Relaxed surfaces of La2NiN2 (I4/mmm)

Miller indices refer to the conventional cell with roughly a = 3.8 Å, c = 12.2 Å. A slab's termination, or an adsorbate's site, needn't be the most stable one. Unless it was free, the lattice is the bulk crystal's, which may come from another functional.

A (110) slab (12 La, 12 N and 6 Ni atoms), relaxed in r2SCAN:
30
Lattice="5.3172 0 0 -2.6586 6.0239 0 0 0 28.9331" pbc="T T F"
La 2.659 1.827 7.887
N 0 1.876 7.945
N 2.659 4.148 7.945
La 0 4.197 7.887
Ni 0 0 7.956
Ni 2.659 0 10.416
N 2.659 1.872 10.407
N 0 4.152 10.407
La 0 1.742 10.503
La 2.659 4.281 10.503
La 2.659 1.759 13.139
La 0 4.265 13.139
Ni 0 0 13.176
N 0 1.873 13.166
N 2.659 4.151 13.166
Ni 2.659 0 15.757
La 0 1.759 15.794
N 2.659 1.873 15.767
N 0 4.151 15.767
La 2.659 4.265 15.794
La 2.659 1.742 18.43
La 0 4.281 18.43
Ni 0 0 18.517
N 0 1.872 18.526
N 2.659 4.152 18.526
Ni 2.659 0 20.977
La 0 1.827 21.046
N 2.659 1.876 20.988
N 0 4.148 20.988
La 2.659 4.197 21.046

A (211) slab (14 La, 14 N and 7 Ni atoms), relaxed in r2SCAN:
35
Lattice="6.5845 0 0 -3.2204 7.766 0 0 0 26.8102" pbc="T T F"
La 0.465 3.218 7.915
N 2.537 4.079 8.348
Ni 4.313 4.625 8.555
N -0.46 5.206 8.784
La 1.702 6.225 9.121
La -1.563 7.437 9.585
N 3.766 0.579 9.98
Ni 5.494 1.319 10.027
N 0.611 2.088 10.094
La 2.861 2.936 10.531
La -0.553 4.307 11.211
N 1.633 5.251 11.507
Ni 3.352 5.959 11.733
N -1.504 6.688 11.926
La 0.696 7.579 12.373
La 0.526 1.142 12.841
N 2.708 2.064 13.162
Ni 4.438 2.75 13.405
N -0.417 3.437 13.648
La 1.765 4.358 13.969
La -1.626 5.688 14.438
N 0.574 6.578 14.884
Ni 2.302 7.308 15.077
N 0.658 0.25 15.303
La 2.844 1.194 15.6
La -0.571 2.565 16.279
N 1.68 3.413 16.717
Ni 3.381 4.182 16.784
N -1.475 4.921 16.83
La 0.633 5.83 17.225
La -2.632 7.042 17.689
N 2.751 0.295 18.026
Ni 4.563 0.876 18.255
N -0.246 1.422 18.463
La 1.826 2.283 18.895
